Relaxed surfaces of InGa7O12 (P-1)

Miller indices refer to the conventional cell with roughly a = 7.8 Å, b = 7.9 Å, c = 8.6 Å, alpha = 72.2°, beta = 75.6°, gamma = 66.9°. A slab's termination, or an adsorbate's site, needn't be the most stable one. Unless it was free, the lattice is the bulk crystal's, which may come from another functional.

A (110) slab (28 Ga, 4 In and 48 O atoms), relaxed in r2SCAN:
80
Lattice="8.5071 0 0 0.4523 8.4963 0 0 0 24.6942" pbc="T T F"
O 1.08 1.325 7.193
O 7.549 7.462 7.191
O 5.319 0.898 7.297
O 7.755 3.206 7.293
O 1.457 5.186 7.304
O 3.678 7.292 7.304
In 7.455 1.082 7.443
O 3.193 3.4 7.369
O 5.372 5.464 7.373
Ga 1.222 3.253 7.568
Ga 3.42 5.343 7.62
Ga 5.619 7.425 7.578
Ga 2.119 0.063 8.091
Ga 8.754 6.358 8.088
Ga 4.291 2.157 8.209
Ga 6.558 4.302 8.209
O 1.345 7.524 9.012
O 3.168 1.094 9.239
O 5.454 3.199 9.227
O 7.672 5.371 9.246
O 1.183 3.186 9.459
O 3.381 5.385 9.526
O 5.688 7.456 9.472
O 7.486 1.041 9.561
Ga 6.287 0.046 10.526
Ga 8.553 2.189 10.514
Ga 2.279 4.252 10.475
Ga 4.569 6.415 10.498
In 1.438 7.419 11.132
Ga 3.25 1.07 11.202
Ga 5.483 3.176 11.194
Ga 7.681 5.279 11.214
O 3.439 3.098 11.34
O 7.41 3.363 11.311
O 3.526 7.648 11.337
O 1.202 1.076 11.441
O 5.189 1.25 11.355
O 5.653 5.226 11.406
O 1.111 5.338 11.37
O 7.78 7.313 11.457
O 5.427 3.371 13.237
O 7.566 0.937 13.34
O 3.046 1.11 13.253
O 3.589 5.345 13.324
O 7.554 5.457 13.288
O 1.174 3.035 13.358
O 5.797 7.32 13.383
O 1.261 7.585 13.354
Ga 0.999 1.117 13.492
Ga 5.526 5.404 13.48
Ga 7.724 7.507 13.5
In 3.263 3.264 13.562
Ga 6.468 2.141 14.168
Ga 8.639 4.268 14.196
Ga 2.422 6.432 14.22
Ga 4.655 8.494 14.181
O 5.269 1.146 15.134
O 7.52 3.227 15.222
O 1.319 5.298 15.169
O 3.517 7.497 15.235
O 5.535 5.312 15.448
O 1.08 1.093 15.455
O 7.753 7.484 15.467
O 3.356 3.159 15.682
Ga 8.464 0.029 16.486
Ga 6.65 6.381 16.485
Ga 2.129 2.124 16.603
Ga 4.454 4.325 16.607
Ga 7.588 3.258 17.116
Ga 1.28 5.34 17.074
Ga 3.478 7.43 17.126
In 5.3 1.105 17.251
O 7.836 5.219 17.321
O 1.507 7.283 17.325
O 7.436 1.289 17.398
O 1.023 3.391 17.39
O 3.244 5.497 17.39
O 5.452 7.477 17.402
O 3.168 0.862 17.502
O 5.659 3.221 17.503
